Relaxed crystal structures

Dy2BiFeO7 (Imma), relaxed in r2SCAN+U:
{"group": "Imma", "cell": {"a": 7.285, "b": 7.42, "c": 10.36}, "sites": [["Dy", "4a", 0, 0, 0], ["Dy", "4c", 0.25, 0.25, 0.25], ["Fe", "4d", 0.25, 0.25, 0.75], ["Bi", "4b", 0, 0, 0.5], ["O", "4e", 0, 0.25, 0.1242], ["O", "4e", 0, 0.25, 0.4029], ["O", "4e", 0, 0.25, 0.83], ["O", "16j", 0.2169, 0.0374, 0.6266]]}

Y2CrSbO7 (Imma), relaxed in r2SCAN+U:
{"group": "Imma", "cell": {"a": 7.186, "b": 7.253, "c": 10.154}, "sites": [["Y", "4a", 0, 0, 0], ["Y", "4c", 0.25, 0.25, 0.25], ["Cr", "4d", 0.25, 0.25, 0.75], ["Sb", "4b", 0, 0, 0.5], ["O", "4e", 0, 0.25, 0.1277], ["O", "4e", 0, 0.25, 0.4197], ["O", "4e", 0, 0.25, 0.8387], ["O", "16j", 0.2039, 0.0387, 0.6261]]}

Tb2MnSbO7 (Imma), relaxed in r2SCAN+U:
{"group": "Imma", "cell": {"a": 7.076, "b": 7.42, "c": 10.272}, "sites": [["Tb", "4a", 0, 0, 0], ["Tb", "4c", 0.25, 0.25, 0.25], ["Mn", "4d", 0.25, 0.25, 0.75], ["Sb", "4b", 0, 0, 0.5], ["O", "4e", 0, 0.25, 0.1224], ["O", "4e", 0, 0.25, 0.4237], ["O", "4e", 0, 0.25, 0.8294], ["O", "16j", 0.2064, 0.0327, 0.6254]]}
